Relaxed crystal structures

NaMnWCl6 (P312), relaxed in r2SCAN+U:
{"group": "P312", "cell": {"a": 6.457, "c": 6.119}, "sites": [["Na", "1a", 0, 0, 0], ["Mn", "1d", "1/3", "2/3", 0.5], ["W", "1f", "2/3", "1/3", 0.5], ["Cl", "6l", 0.361, 0.3526, 0.2702]]}

LiMnWCl6 (P312), relaxed in r2SCAN+U:
{"group": "P312", "cell": {"a": 6.258, "c": 5.707}, "sites": [["Mn", "1a", 0, 0, 0], ["Li", "1d", "1/3", "2/3", 0.5], ["W", "1f", "2/3", "1/3", 0.5], ["Cl", "6l", 0.3424, 0.3383, 0.254]]}

LiMnWCl6 (P312), relaxed in r2SCAN+U:
{"group": "P312", "cell": {"a": 6.356, "c": 5.807}, "sites": [["Li", "1a", 0, 0, 0], ["Mn", "1d", "1/3", "2/3", 0.5], ["W", "1f", "2/3", "1/3", 0.5], ["Cl", "6l", 0.3496, 0.3421, 0.2587]]}

LiMnWCl6 (C2), relaxed in r2SCAN+U:
{"group": "C2", "cell": {"a": 6.362, "b": 11.014, "c": 6.414, "beta": 109.14}, "sites": [["Li", "2a", 0, 0, 0], ["Mn", "2a", 0, 0.3332, 0], ["W", "2a", 0, 0.6665, 0], ["Cl", "4c", 0.2516, 0.1677, 0.2275], ["Cl", "4c", 0.7353, 0.0042, 0.2283], ["Cl", "4c", 0.2388, 0.8278, 0.2281]]}

LiMnWCl6 (R3), relaxed in r2SCAN+U:
{"group": "R3", "cell": {"a": 6.339, "c": 17.76}, "sites": [["Li", "3a", 0, 0, 0.154], ["Mn", "3a", 0, 0, 0.3445], ["W", "3a", 0, 0, 0.671], ["Cl", "9b", 0.355, 0.3552, 0.9268], ["Cl", "9b", 0.6617, 0.6482, 0.0871]]}

MnTcBr2Cl4 (C2), relaxed in r2SCAN+U:
{"group": "C2", "cell": {"a": 6.314, "b": 11.274, "c": 6.427, "beta": 107.57}, "sites": [["Mn", "2a", 0, 0.33, 0], ["Tc", "2a", 0, 0.6675, 0], ["Br", "4c", 0.2256, 0.5089, 0.2423], ["Cl", "4c", 0.2327, 0.8139, 0.2242], ["Cl", "4c", 0.7622, 0.6749, 0.2228]]}

LiMnWCl6 (P312), relaxed in r2SCAN:
{"group": "P312", "cell": {"a": 6.288, "c": 6.1}, "sites": [["Li", "1b", 0, 0, 0.5], ["Mn", "1d", "1/3", "2/3", 0.5], ["W", "1f", "2/3", "1/3", 0.5], ["Cl", "6l", 0.3454, 0.3353, 0.2733]]}
